Relaxed point defects in HfTiC (C2/m)

Each is one defect in a periodic cell, named by the atoms that it adds and removes. Nearby atoms may have rearranged, and its site needn't be the most stable one. Unless it was free, the lattice is the bulk crystal's, which may come from another functional.

Cu in place of one Hf atom (C18CuHf17Ti18), relaxed in r2SCAN:
54
Lattice="-9.5356 0 -5.5402 3.6307 -4.7598 11.0082 7.2614 0 22.0164" pbc="T T T"
C -9.51 0 -5.525
Cu -8.657 0 -3.509
Ti -3.939 0 -0.803
Ti -6.386 0 0.734
Hf -4.155 -1.584 1.96
C -5.506 -3.176 2.739
C -5.515 0 2.731
Hf -1.7 0 3.463
Ti -4.65 -3.175 4.748
Ti 0.48 -1.589 4.746
Ti -4.66 0 4.724
C -0.751 0 5.47
Ti -1.988 -1.573 6.233
Hf 0.213 -3.18 7.476
Hf -4.899 -1.611 7.463
Hf 0.227 0 7.486
C -1.146 -1.592 8.233
Hf -2.544 -3.186 8.952
Hf 2.654 -1.591 9.018
Hf -2.515 0 8.972
Ti -0.303 -1.59 10.218
C -1.533 -3.174 10.962
C 3.636 -1.613 11.027
C -1.531 0 10.974
Ti -2.757 -1.593 11.74
Ti 2.442 -3.224 11.814
Ti 2.413 0 11.767
Hf -0.524 -3.176 12.969
Hf -0.527 0 12.969
C -1.875 -1.583 13.748
C 3.293 -3.169 13.783
C 3.282 0 13.755
Hf 1.889 -1.578 14.499
Ti 4.111 -3.171 15.754
Ti -1.019 -1.585 15.756
Ti 4.098 0 15.755
C 2.865 -1.585 16.491
Ti 1.643 -3.187 17.241
Ti 1.587 0 17.242
Hf -1.268 -3.149 18.472
Hf 3.843 -1.58 18.484
C 2.485 -3.168 19.241
C 2.446 0 19.217
Hf 6.285 -3.168 20.027
Hf 1.087 -1.574 19.96
Hf 6.281 0 20.012
Ti 3.328 -3.169 21.226
C 7.266 -3.147 22.035
C 2.097 -1.586 21.97
Ti 0.874 -3.167 22.748
Ti 6.072 -1.536 22.822
C 6.923 -1.591 24.792
Hf 5.52 -3.182 25.507
C 6.496 -3.174 27.5

Cu in place of one Ti atom (C18CuHf18Ti17), relaxed in r2SCAN:
54
Lattice="-9.5356 0 -5.5402 3.6307 -4.7598 11.0082 7.2614 0 22.0164" pbc="T T T"
C -5.151 -1.583 -0.027
Hf -4.161 -1.589 1.975
C -5.523 -3.173 2.729
C -0.376 -1.586 2.746
Ti -4.671 -3.162 4.724
Ti 0.508 -1.542 4.713
C -0.696 -3.133 5.475
Ti -1.98 -1.575 6.238
Hf -4.895 -4.757 7.444
Hf 0.217 -3.192 7.472
Hf -4.931 -1.569 7.466
C -1.134 -1.601 8.219
C -1.107 -4.757 8.294
Hf -2.492 -3.171 8.984
Hf 2.64 -1.584 9.01
Ti -0.282 -1.572 10.238
Ti -0.268 -4.757 10.293
C -1.52 -3.172 10.981
C 3.619 -1.581 11.009
Ti -2.751 -4.757 11.748
Ti -2.751 -1.585 11.734
Ti 2.398 -3.168 11.77
Hf -0.53 -3.165 12.983
C -1.89 -4.757 13.743
C -1.892 -1.582 13.738
C 3.255 -3.169 13.754
Hf 1.892 -4.757 14.498
Hf 1.885 -1.591 14.526
Ti -1.046 -4.757 15.733
Ti 4.138 -3.212 15.721
Ti -1.041 -1.592 15.732
C 2.881 -4.757 16.497
C 2.934 -1.621 16.483
Ti 1.651 -3.179 17.246
Hf 3.867 -4.757 18.499
Hf -1.3 -3.185 18.474
Hf 3.847 -1.563 18.48
C 2.496 -3.154 19.227
Hf 1.126 -4.758 19.983
Hf 6.27 -3.17 20.018
Hf 1.138 -1.583 19.992
Ti 3.348 -3.183 21.246
C 2.106 -4.757 21.987
C 7.249 -3.173 22.018
Ti 0.879 -3.169 22.742
Ti 6.014 -4.757 22.776
Ti 6.029 -1.586 22.778
Hf 3.102 -4.757 23.982
C 6.859 -4.757 24.791
Hf 5.516 -3.163 25.534
Ti 7.725 -4.757 26.774
C 1.368 -4.757 27.483
Cu 5.309 -4.757 28.271
Hf 9.916 -4.757 31.031

Cu in place of one C atom (C17CuHf18Ti18), relaxed in r2SCAN:
54
Lattice="-9.5356 0 -5.5402 3.6307 -4.7598 11.0082 7.2614 0 22.0164" pbc="T T T"
C -5.149 -1.58 -0.035
Hf -4.162 -1.58 1.951
C -5.528 -3.149 2.704
C -0.404 -1.579 2.771
Ti -4.523 -2.866 4.609
Ti 0.469 -1.601 4.763
C -0.78 -3.184 5.501
Ti -1.997 -1.574 6.257
Hf -4.91 -1.614 7.45
Hf 0.214 -3.18 7.484
Hf -4.849 -4.757 7.762
C -1.163 -4.757 8.236
C -1.128 -1.58 8.248
Hf -2.492 -3.146 8.998
Hf 2.621 -1.572 8.984
Ti -0.272 -4.757 10.22
Ti -0.271 -1.575 10.24
C -1.518 -3.174 10.973
C 3.597 -1.547 10.998
Ti -2.757 -4.757 11.731
Ti -2.746 -1.578 11.739
Ti 2.325 -3.073 11.799
Hf -0.531 -3.174 12.959
C -1.905 -4.757 13.699
C -1.898 -1.605 13.713
C 3.227 -3.176 13.778
Hf 1.854 -4.757 14.531
Hf 1.906 -1.583 14.491
Ti -0.892 -1.888 15.618
Ti -1.057 -4.757 15.711
Ti 4.1 -3.154 15.771
C 2.865 -4.757 16.52
C 2.851 -1.571 16.51
Ti 1.633 -3.18 17.265
Hf 3.859 -4.757 18.509
Hf -1.279 -3.141 18.458
Hf 3.845 -1.575 18.492
C 2.503 -3.175 19.256
Hf 1.126 -4.757 20.004
Hf 6.252 -3.182 19.993
Hf 1.139 -1.609 20.006
Ti 3.359 -3.18 21.248
C 2.133 -4.757 22.005
C 7.228 -3.207 22.007
Ti 0.885 -3.176 22.747
Ti 6.019 -4.757 22.78
Ti 5.956 -1.682 22.807
Hf 3.099 -4.757 24.04
C 6.914 -4.757 24.766
Hf 5.537 -3.172 25.5
Ti 7.728 -4.757 26.765
Cu 1.707 -4.757 27.472
Ti 5.205 -4.757 28.256
Hf 9.852 -4.757 30.917

Bi in place of one Hf atom (BiC18Hf17Ti18), relaxed in r2SCAN:
54
Lattice="-9.5356 0 -5.5402 3.6307 -4.7598 11.0082 7.2614 0 22.0164" pbc="T T T"
Bi -8.142 0 -3.505
C -4.784 0 -2.763
Ti -3.892 0 -0.77
C -0.186 0 -0.106
C -5.119 -1.585 -0.006
Ti -6.354 0 0.752
Hf -4.154 -1.596 1.992
C -0.547 -1.632 2.731
C -5.511 0 2.74
Hf -1.753 0 3.483
Ti -4.714 -3.211 4.709
Ti 0.459 -1.599 4.696
Ti -4.669 0 4.733
C -0.733 -3.164 5.497
C -0.74 0 5.458
Ti -1.967 -1.572 6.243
Hf 0.237 -3.171 7.492
Hf -4.951 -1.62 7.487
Hf 0.247 0 7.471
C -1.111 -1.58 8.24
Hf -2.469 -3.137 9.032
Hf 2.647 -1.581 9.013
Hf -2.501 0 8.968
Ti -0.266 -1.561 10.244
C -1.488 -3.175 11.002
C 3.624 -1.612 11.023
C -1.529 0 10.975
Ti -2.748 -1.6 11.731
Ti 2.377 -3.195 11.762
Ti 2.398 0 11.765
Hf -0.523 -3.164 13
Hf -0.536 0 12.959
C 3.083 -3.128 13.739
C -1.899 -1.584 13.724
C 3.262 0 13.756
Hf 1.843 -1.525 14.551
Ti 4.09 -3.161 15.705
Ti -1.083 -1.549 15.718
Ti 4.123 0 15.748
C 2.898 -1.596 16.505
Ti 1.691 0 17.236
Ti 1.663 -3.188 17.251
Hf -1.321 -3.14 18.495
Hf 3.868 -1.589 18.5
C 2.52 -3.18 19.248
Hf 6.233 0 19.913
Hf 6.278 -3.179 20.021
Hf 1.162 -1.623 20.04
Ti 3.365 -3.199 21.252
C 7.254 -3.148 22.031
Ti 0.883 -3.159 22.739
Ti 6.008 -1.565 22.77
C 1.731 -3.176 24.733
Hf 5.474 -3.235 25.559

Bi in place of one Ti atom (BiC18Hf18Ti17), relaxed in r2SCAN:
54
Lattice="-9.5356 0 -5.5402 3.6307 -4.7598 11.0082 7.2614 0 22.0164" pbc="T T T"
Hf -8.646 0 -3.514
C -4.463 0 -2.533
Ti -3.842 0 -0.6
C -5.14 -1.588 -0.002
C -0.061 0 -0.016
Ti -6.378 0 0.759
Hf -4.17 -1.605 2
C -5.523 0 2.738
Hf -1.778 0 3.509
Ti -4.737 -3.145 4.686
Ti 0.551 -1.512 4.67
Ti -4.688 0 4.726
C -0.522 -3.065 5.476
C -0.724 0 5.479
Ti -1.935 -1.575 6.217
Hf 0.272 -3.161 7.487
Hf -4.944 -1.577 7.471
Hf 0.245 0 7.491
C -1.127 -1.612 8.217
Hf -2.426 -3.228 8.994
Hf 2.623 -1.57 9.008
Hf -2.497 0 8.961
Ti -0.274 -1.57 10.247
C -1.509 -3.172 11.006
C 3.6 -1.578 11.017
C -1.532 0 10.971
Ti 2.353 -3.162 11.743
Ti -2.759 -1.596 11.717
Ti 2.369 0 11.771
Hf -0.539 -3.154 13.009
Hf -0.553 0 12.958
C 3.201 -3.166 13.731
C -1.926 -1.578 13.718
C 3.23 0 13.779
Hf 1.9 -1.607 14.55
Ti 4.182 -3.247 15.679
Ti -1.106 -1.614 15.695
Ti 4.122 0 15.76
C 3.109 -1.694 16.484
Bi 1.025 0 17.01
Ti 1.696 -3.185 17.225
Hf -1.314 -3.183 18.479
Hf 3.903 -1.598 18.495
C 2.503 -3.148 19.225
Hf 6.253 -3.19 20.016
Hf 1.205 -1.532 20.002
Hf 6.248 0 20.002
Ti 3.356 -3.19 21.255
C 7.23 -3.182 22.025
Ti 0.872 -3.163 22.725
Ti 5.984 -1.598 22.751
C 1.705 -3.182 24.726
C 6.832 -1.594 24.74
Hf 5.531 -3.153 25.558

Bi in place of one C atom (BiC17Hf18Ti18), relaxed in r2SCAN:
54
Lattice="-9.5356 0 -5.5402 3.6307 -4.7598 11.0082 7.2614 0 22.0164" pbc="T T T"
Hf -8.474 0 -3.099
C -4.768 0 -2.77
Ti -3.877 0 -0.803
Bi 0 0 0
Ti -6.398 0 0.687
Hf -4.172 -1.565 1.927
C -5.565 0 2.667
C -0.411 -1.612 2.816
Hf -1.797 0 3.536
Ti -4.485 -2.808 4.569
Ti -4.664 0 4.674
Ti 0.466 -1.607 4.796
C -0.769 -3.193 5.531
C -0.783 0 5.524
Ti -2.01 -1.575 6.26
Hf 0.21 -3.154 7.488
Hf -4.898 -1.584 7.501
Hf 0.231 0 7.497
C -1.137 -1.576 8.238
Hf -2.484 -3.154 8.988
Hf 2.623 -1.584 8.976
Hf -2.506 0 8.979
Ti -0.264 -1.575 10.217
C -1.505 -3.193 10.945
C 3.631 -1.53 11.008
C -1.492 0 10.952
Ti -2.74 -1.607 11.68
Ti 2.39 0 11.802
Ti 2.211 -2.808 11.907
Hf -0.541 -3.195 12.935
Hf -0.477 0 12.941
C -1.864 -1.612 13.66
C 3.22 -3.148 13.824
C 3.291 0 13.809
Hf 1.898 -1.565 14.549
Ti -0.854 -1.951 15.577
Ti 4.096 -3.153 15.805
Ti 4.124 0 15.789
C 2.862 -1.567 16.539
Ti 1.621 -3.184 17.268
Ti 1.602 0 17.279
Hf -1.267 -3.175 18.509
Hf 3.84 -1.606 18.496
C 2.494 -3.184 19.246
Hf 6.2 0 19.575
Hf 6.254 -3.175 19.984
Hf 1.147 -1.606 19.996
Ti 3.366 -3.184 21.225
C 7.261 -3.23 22.016
C 2.126 -1.567 21.953
Ti 0.891 -3.153 22.688
Ti 5.842 -1.951 22.915
C 1.767 -3.148 24.668
Hf 5.529 -3.195 25.557

Nb in place of one Hf atom (C18Hf17NbTi18), relaxed in r2SCAN:
54
Lattice="-9.5356 0 -5.5402 3.6307 -4.7598 11.0082 7.2614 0 22.0164" pbc="T T T"
C -5.151 -1.585 -0.024
Hf -4.156 -1.585 1.972
C -5.518 -3.17 2.729
C -0.354 -1.571 2.743
Ti -4.653 -3.169 4.724
Ti 0.485 -1.577 4.745
C -5.878 -4.757 5.488
C -0.76 -3.173 5.492
C -5.896 -1.584 5.469
Ti -1.987 -1.58 6.246
Nb -4.983 -4.757 7.458
Hf 0.228 -3.17 7.487
Hf -4.901 -1.59 7.456
C -1.13 -4.757 8.239
C -1.142 -1.588 8.241
Hf -2.515 -3.187 8.979
Hf 2.652 -1.583 9.018
Ti -0.285 -4.757 10.233
Ti -0.286 -1.59 10.228
C -1.52 -3.17 10.984
Ti -2.75 -4.757 11.745
Ti -2.748 -1.583 11.744
Ti 2.41 -3.168 11.761
Hf -0.525 -3.17 12.981
C -1.891 -4.757 13.731
C -1.887 -1.585 13.737
C 3.276 -3.183 13.751
Hf 1.896 -4.757 14.504
Hf 1.907 -1.597 14.493
Ti -1.029 -4.757 15.724
Ti -1.022 -1.586 15.732
Ti 4.115 -3.177 15.753
C 2.874 -4.757 16.501
C -2.265 -3.17 16.477
C 2.871 -1.581 16.5
Ti 1.643 -3.174 17.254
Hf 3.86 -4.757 18.498
Hf -1.27 -3.164 18.465
Hf 3.858 -1.585 18.495
C 2.488 -3.167 19.25
Hf 1.129 -4.757 20
Hf 6.282 -3.171 20.026
Hf 1.115 -1.568 19.987
Ti 3.344 -3.165 21.236
C 2.118 -4.757 21.997
Ti 6.039 -4.757 22.772
Ti 0.883 -3.172 22.752
Ti 6.041 -1.587 22.769
Hf 3.108 -4.757 23.997
C 6.901 -4.757 24.76
Hf 5.537 -3.157 25.501
Ti 7.738 -4.757 26.756
Ti 5.243 -4.757 28.273
Hf 9.922 -4.757 31.056

Nb in place of one Ti atom (C18Hf18NbTi17), relaxed in r2SCAN:
54
Lattice="-9.5356 0 -5.5402 3.6307 -4.7598 11.0082 7.2614 0 22.0164" pbc="T T T"
Hf -8.549 0 -3.552
C -4.752 0 -2.752
Ti -3.916 0 -0.781
C -5.146 -1.589 -0.021
C -0.018 0 -0.003
Ti -6.382 0 0.729
Hf -4.16 -1.586 1.972
C -5.527 0 2.722
Hf -1.744 0 3.496
Ti -4.666 -3.184 4.718
Ti 0.473 -1.594 4.741
Ti -4.669 0 4.713
C -0.752 -3.158 5.486
C -5.9 -1.589 5.466
C -0.756 0 5.492
Ti -1.997 -1.575 6.249
Hf 0.229 -3.165 7.489
Hf -4.912 -1.588 7.459
Hf 0.23 0 7.491
C -1.136 -1.584 8.243
Hf -2.504 -3.169 8.997
Hf 2.646 -1.59 9.013
Hf -2.505 0 8.99
Ti -0.281 -1.582 10.233
C -1.515 -3.171 10.987
C -1.518 0 10.987
Ti -2.752 -1.587 11.74
Ti 2.395 -3.17 11.761
Ti 2.399 0 11.761
Hf -0.529 -3.174 12.98
Hf -0.528 0 12.976
C -1.889 -1.586 13.731
C 3.256 -3.174 13.753
C 3.26 0 13.752
Hf 1.887 -1.588 14.493
Ti 4.103 -3.165 15.749
Ti -1.035 -1.576 15.726
Ti 4.103 0 15.745
C -2.269 -3.171 16.474
C 2.879 -1.602 16.495
Nb 1.584 0 17.245
Ti 1.633 -3.185 17.257
Hf -1.282 -3.172 18.467
Hf 3.86 -1.595 18.497
C 2.495 -3.175 19.251
Hf 6.277 -3.17 20.021
Hf 1.126 -1.59 20.005
Hf 6.275 0 20.015
Ti 3.349 -3.178 21.241
Ti 0.879 -3.173 22.749
Ti 6.025 -1.59 22.769
C 1.741 -3.174 24.739
C 6.887 -1.586 24.761
Hf 5.518 -3.171 25.501

Nb in place of one C atom (C17Hf18NbTi18), relaxed in r2SCAN:
54
Lattice="-9.5356 0 -5.5402 3.6307 -4.7598 11.0082 7.2614 0 22.0164" pbc="T T T"
C -5.18 -1.587 -0.029
Hf -4.184 -1.565 1.932
C -5.473 -3.171 2.806
C -0.438 -1.584 2.753
Ti -4.45 -2.489 4.713
Ti 0.459 -1.575 4.735
C -0.736 -3.165 5.512
Ti -1.998 -1.573 6.261
Hf 0.205 -3.176 7.516
Hf -4.958 -1.597 7.499
Hf -4.929 -4.757 7.586
C -1.187 -4.757 8.245
C -1.173 -1.583 8.251
Hf -2.527 -3.163 9.01
Hf 2.589 -1.58 8.984
Ti -0.294 -4.757 10.236
Ti -0.316 -1.579 10.237
C -1.55 -3.168 10.979
C 3.448 -1.512 11.055
Ti -2.792 -4.757 11.743
Ti 2.395 -3.181 11.783
Ti -2.768 -1.568 11.774
Hf -0.553 -3.189 12.94
C -1.945 -4.757 13.706
C 3.192 -3.17 13.762
C -1.842 -1.584 13.815
Hf 1.825 -4.757 14.529
Hf 1.864 -1.572 14.541
Ti -1.105 -4.757 15.727
Ti 4.09 -3.18 15.743
Ti -0.819 -2.266 15.722
C 2.853 -4.757 16.521
C 2.895 -1.59 16.52
Ti 1.633 -3.182 17.269
Hf 3.839 -4.757 18.525
Hf -1.327 -3.158 18.507
Hf 3.836 -1.579 18.524
C 2.458 -3.172 19.259
Hf 1.094 -4.757 20.014
Hf 6.22 -3.174 19.992
Hf 1.104 -1.591 20.018
Ti 3.314 -3.175 21.246
C 2.081 -4.757 21.992
C 7.079 -3.242 22.064
Ti 5.931 -4.757 22.834
Ti 0.862 -3.186 22.783
Ti 6.025 -1.574 22.791
Hf 3.104 -4.757 23.95
C 6.86 -4.757 24.78
Hf 5.494 -3.183 25.549
Nb 2.757 -4.758 26.794
Ti 7.737 -4.757 26.764
Ti 5.259 -4.757 28.243
Hf 9.838 -4.757 30.972

Zr in place of one Hf atom (C18Hf17Ti18Zr), relaxed in r2SCAN:
54
Lattice="-9.5356 0 -5.5402 3.6307 -4.7598 11.0082 7.2614 0 22.0164" pbc="T T T"
C -5.138 -1.584 -0.022
Hf -4.157 -1.583 1.973
C -5.525 -3.17 2.719
Ti -4.671 -3.171 4.709
Ti 0.478 -1.588 4.742
C -0.752 -3.171 5.496
C -5.901 -1.584 5.469
Ti -1.99 -1.588 6.253
Zr -4.892 -4.757 7.463
Hf 0.236 -3.171 7.491
Hf -4.918 -1.582 7.467
C -1.131 -4.757 8.242
C -1.127 -1.583 8.241
Hf -2.49 -3.165 8.996
Hf 2.648 -1.582 9.013
Ti -0.273 -4.757 10.234
Ti -0.272 -1.582 10.235
C -1.507 -3.17 10.987
Ti -2.745 -4.757 11.735
Ti -2.745 -1.584 11.737
Ti 2.401 -3.172 11.764
Hf -0.526 -3.171 12.981
C -1.891 -4.757 13.73
C -1.894 -1.585 13.728
C 3.245 -3.161 13.76
Hf 1.894 -4.757 14.507
Hf 1.885 -1.581 14.512
Ti -1.036 -4.757 15.723
Ti -1.04 -1.584 15.717
Ti 4.108 -3.166 15.75
C 2.875 -4.757 16.502
C -2.271 -3.17 16.477
C 2.878 -1.583 16.505
Ti 1.641 -3.166 17.261
Hf 3.865 -4.757 18.494
Hf -1.287 -3.173 18.475
Hf 3.867 -1.584 18.499
C 2.503 -3.172 19.249
Hf 1.136 -4.757 19.998
Hf 6.279 -3.173 20.021
Hf 1.141 -1.59 20.004
Ti 3.358 -3.173 21.243
C 2.12 -4.757 21.993
Ti 0.886 -3.17 22.745
Ti 6.029 -4.757 22.771
Ti 6.032 -1.582 22.772
Hf 3.104 -4.757 23.988
C 6.882 -4.757 24.765
C 6.876 -1.594 24.769
Hf 5.516 -3.174 25.52
Ti 7.744 -4.757 26.756
Ti 5.283 -4.757 28.264
Hf 9.905 -4.757 31.022
C 10.887 -4.757 33.011

Zr in place of one Ti atom (C18Hf18Ti17Zr), relaxed in r2SCAN:
54
Lattice="-9.5356 0 -5.5402 3.6307 -4.7598 11.0082 7.2614 0 22.0164" pbc="T T T"
C -5.135 -1.586 -0.009
Hf -4.157 -1.584 1.983
C -5.522 -3.172 2.726
Ti -4.681 -3.163 4.712
Ti 0.496 -1.569 4.73
C -0.713 -3.133 5.471
Ti -1.98 -1.568 6.238
Hf -4.947 -4.757 7.477
Hf 0.232 -3.166 7.488
Hf -4.905 -1.591 7.453
C -1.133 -1.582 8.244
C -1.098 -4.756 8.289
Hf -2.491 -3.171 9.013
Hf 2.641 -1.585 9.011
Ti -0.272 -1.58 10.241
Ti -0.265 -4.757 10.264
C 3.621 -4.758 11.006
C -1.505 -3.168 11
C 3.628 -1.583 11.007
Ti -2.741 -1.581 11.747
Ti -2.745 -4.757 11.75
Ti 2.389 -3.171 11.756
Hf -0.526 -3.172 12.992
C -1.896 -4.758 13.736
C 3.255 -3.17 13.748
C -1.891 -1.583 13.735
Hf 1.884 -4.757 14.505
Hf 1.901 -1.595 14.486
Ti -1.041 -4.758 15.72
Ti 4.127 -3.185 15.738
Ti -1.051 -1.593 15.72
C 2.891 -4.757 16.497
C 2.916 -1.621 16.48
Ti 1.65 -3.186 17.247
Hf 3.866 -4.757 18.501
Hf -1.274 -3.164 18.461
Hf 3.863 -1.588 18.496
C 2.498 -3.171 19.253
Hf 1.136 -4.756 20.006
Hf 6.271 -3.17 20.019
Hf 1.14 -1.583 20.021
Ti 3.359 -3.174 21.249
C 2.124 -4.757 22.002
C 7.259 -3.174 22.016
Ti 6.032 -4.758 22.772
Ti 0.889 -3.174 22.755
Ti 6.02 -1.585 22.764
Hf 3.109 -4.757 24.002
C 6.898 -4.757 24.753
C 6.886 -1.585 24.756
Hf 5.532 -3.159 25.495
Ti 7.748 -4.757 26.743
Zr 5.13 -4.756 28.227
Hf 9.906 -4.758 31.028

Zr in place of one C atom (C17Hf18Ti18Zr), relaxed in r2SCAN:
54
Lattice="-9.5356 0 -5.5402 3.6307 -4.7598 11.0082 7.2614 0 22.0164" pbc="T T T"
C -5.177 -1.582 -0.032
Hf -4.182 -1.566 1.926
C -5.463 -3.176 2.801
C -0.448 -1.584 2.766
Ti -4.425 -2.437 4.711
Ti 0.459 -1.574 4.745
C -0.727 -3.167 5.515
Ti -1.998 -1.581 6.26
Hf 0.206 -3.166 7.519
Hf -4.958 -1.609 7.503
Hf -4.935 -4.757 7.653
C -1.185 -4.757 8.246
C -1.177 -1.58 8.252
Hf -2.526 -3.163 9.01
Hf 2.594 -1.598 8.987
Ti -0.292 -4.757 10.228
Ti -0.318 -1.579 10.235
C -1.546 -3.172 10.976
C 3.444 -1.513 11.058
Ti -2.792 -4.756 11.735
Ti 2.412 -3.2 11.783
Ti -2.773 -1.577 11.766
Hf -0.551 -3.188 12.935
C -1.96 -4.757 13.696
C 3.183 -3.171 13.775
C -1.83 -1.577 13.812
Hf 1.814 -4.757 14.543
Hf 1.866 -1.57 14.546
Ti -1.094 -4.758 15.711
Ti -0.793 -2.32 15.722
Ti 4.09 -3.181 15.754
C 2.852 -4.757 16.531
C 2.904 -1.588 16.523
Ti 1.633 -3.174 17.269
Hf 3.838 -4.757 18.531
Hf -1.328 -3.146 18.513
Hf 3.837 -1.589 18.528
C 2.454 -3.174 19.26
Hf 1.093 -4.757 20.011
Hf 6.225 -3.155 19.996
Hf 1.105 -1.591 20.018
Ti 3.313 -3.176 21.243
C 2.075 -4.757 21.978
C 7.075 -3.242 22.066
Ti 5.938 -4.757 22.838
Ti 0.858 -3.177 22.775
Ti 6.042 -1.556 22.792
Hf 3.097 -4.757 23.92
C 6.869 -4.758 24.78
Hf 5.497 -3.185 25.554
Zr 2.679 -4.758 26.805
Ti 7.744 -4.758 26.769
Ti 5.291 -4.757 28.262
Hf 9.786 -4.756 30.878

Ca in place of one Hf atom (C18CaHf17Ti18), relaxed in r2SCAN:
54
Lattice="-9.5356 0 -5.5402 3.6307 -4.7598 11.0082 7.2614 0 22.0164" pbc="T T T"
Hf -4.157 -1.582 1.976
Ti -4.695 -3.167 4.688
Ti 0.465 -1.61 4.748
C -0.746 -3.17 5.501
Ti -1.993 -1.595 6.262
Ca -4.71 -4.757 7.466
Hf 0.237 -3.18 7.497
Hf -4.939 -1.573 7.484
C -1.185 -4.758 8.232
C -1.108 -1.578 8.244
Hf -2.467 -3.127 9.02
Hf 2.642 -1.578 9.007
Ti -0.266 -4.758 10.225
Ti -0.256 -1.565 10.246
C -1.491 -3.17 10.988
C 3.627 -1.596 11.016
Ti -2.741 -4.757 11.721
Ti -2.743 -1.59 11.728
Ti 2.408 -3.195 11.782
Hf -0.526 -3.172 12.985
C -1.891 -4.757 13.73
C -1.903 -1.584 13.717
C 3.216 -3.127 13.784
Hf 1.915 -4.757 14.488
Hf 1.855 -1.56 14.536
Ti -1.041 -4.756 15.724
Ti -1.065 -1.587 15.696
Ti 4.096 -3.145 15.756
C 2.877 -4.757 16.492
C 2.886 -1.585 16.509
Ti 1.639 -3.161 17.269
Hf 3.871 -4.758 18.487
Hf -1.309 -3.181 18.492
Hf 3.868 -1.575 18.505
C 2.523 -3.178 19.252
Hf 1.142 -4.757 19.992
Hf 6.273 -3.176 20.015
Hf 1.164 -1.629 20.028
Ti 3.374 -3.19 21.254
C 2.115 -4.757 21.988
C 7.258 -3.158 22.025
C 2.139 -1.585 21.995
Ti 0.887 -3.165 22.736
Ti 6.019 -4.757 22.763
Ti 6.038 -1.559 22.791
Hf 3.098 -4.757 23.975
C 1.728 -3.17 24.725
C 6.858 -4.757 24.766
C 6.848 -1.627 24.793
Hf 5.485 -3.195 25.544
Ti 7.746 -4.757 26.754
Ti 5.324 -4.758 28.24
Hf 9.881 -4.757 30.972
C 10.842 -4.757 32.96

Ca in place of one Ti atom (C18CaHf18Ti17), relaxed in r2SCAN:
54
Lattice="-9.5356 0 -5.5402 3.6307 -4.7598 11.0082 7.2614 0 22.0164" pbc="T T T"
C -5.125 -1.586 0.005
Hf -4.159 -1.588 1.996
C -5.536 -3.172 2.724
Ti -4.712 -3.126 4.692
Ti 0.53 -1.54 4.708
C -0.656 -3.097 5.45
Ti -1.955 -1.548 6.22
Hf -4.907 -1.592 7.443
Hf -4.983 -4.757 7.494
Hf 0.225 -3.178 7.481
C -1.138 -1.595 8.233
C -1.065 -4.757 8.351
Hf -2.473 -3.177 9.036
Hf 2.622 -1.576 8.999
Ti -0.266 -1.575 10.25
Ti -0.241 -4.757 10.323
C -1.494 -3.168 11.013
C 3.605 -1.575 11.005
Ti 2.379 -3.173 11.748
Ti -2.739 -1.58 11.745
Ti -2.74 -4.757 11.766
Hf -0.528 -3.167 13.004
C -1.893 -4.757 13.743
C 3.248 -3.169 13.741
C -1.905 -1.583 13.732
Hf 1.879 -4.757 14.51
Hf 1.915 -1.607 14.488
Ti -1.052 -4.757 15.722
Ti 4.161 -3.215 15.716
Ti -1.082 -1.629 15.7
C 2.919 -4.757 16.491
C 2.975 -1.657 16.458
Ti 1.676 -3.206 17.228
Hf 3.873 -4.757 18.511
Hf -1.277 -3.163 18.451
Hf 3.856 -1.576 18.49
C 2.493 -3.159 19.242
Hf 1.137 -4.757 20.006
Hf 6.253 -3.178 20.008
Hf 1.158 -1.578 20.044
Ti 3.365 -3.179 21.258
C 2.128 -4.757 22.005
C 7.235 -3.18 22.013
Ti 6.019 -4.757 22.776
Ti 0.891 -3.174 22.753
Ti 6.01 -1.582 22.756
Hf 3.109 -4.757 24.019
C 6.878 -1.585 24.749
C 6.893 -4.757 24.761
Hf 5.545 -3.147 25.496
Ti 7.755 -4.757 26.745
C 1.381 -4.757 27.477
Ca 4.971 -4.757 28.191
Hf 9.901 -4.757 31.033

Ca in place of one C atom (C17CaHf18Ti18), relaxed in r2SCAN:
54
Lattice="-9.5356 0 -5.5402 3.6307 -4.7598 11.0082 7.2614 0 22.0164" pbc="T T T"
C -5.191 -1.581 -0.038
Hf -4.192 -1.568 1.926
C -5.472 -3.176 2.802
C -0.46 -1.583 2.767
Ti -4.456 -2.436 4.688
Ti 0.466 -1.57 4.742
Ti -1.996 -1.603 6.244
Hf 0.226 -3.16 7.527
Hf -4.958 -1.62 7.488
Hf -4.966 -4.757 7.678
C -1.182 -1.582 8.247
C -1.156 -4.757 8.253
Hf -2.528 -3.172 8.994
Hf 2.582 -1.586 8.985
Ti -0.292 -4.757 10.233
Ti -0.325 -1.58 10.238
C -1.56 -3.174 10.97
C 3.435 -1.517 11.053
Ti -2.8 -4.757 11.732
Ti 2.364 -3.175 11.794
Ti -2.78 -1.577 11.764
Hf -0.562 -3.186 12.934
C -1.966 -4.757 13.69
C 3.171 -3.172 13.775
C -1.842 -1.579 13.811
Hf 1.885 -1.577 14.549
Hf 1.798 -4.757 14.552
Ti -1.078 -4.757 15.696
Ti 4.097 -3.185 15.75
Ti -0.826 -2.317 15.697
C 2.848 -4.757 16.531
C 2.933 -1.586 16.525
Ti 1.634 -3.152 17.252
Hf 3.826 -4.757 18.528
Hf -1.327 -3.135 18.496
Hf 3.856 -1.595 18.535
C 2.448 -3.173 19.255
Hf 1.093 -4.757 20.007
Hf 6.212 -3.169 19.993
Hf 1.103 -1.583 20.002
Ti 3.305 -3.174 21.246
C 2.069 -4.757 21.98
C 7.066 -3.237 22.061
Ti 5.944 -4.757 22.835
Ti 0.85 -3.177 22.773
Ti 5.994 -1.58 22.803
Hf 3.09 -4.757 23.924
C 6.883 -4.757 24.774
Hf 5.516 -3.178 25.558
Ti 7.764 -4.757 26.76
Ca 2.781 -4.756 26.875
C 6.564 -3.168 27.533
Ti 5.353 -4.757 28.288
Hf 9.818 -4.758 30.921
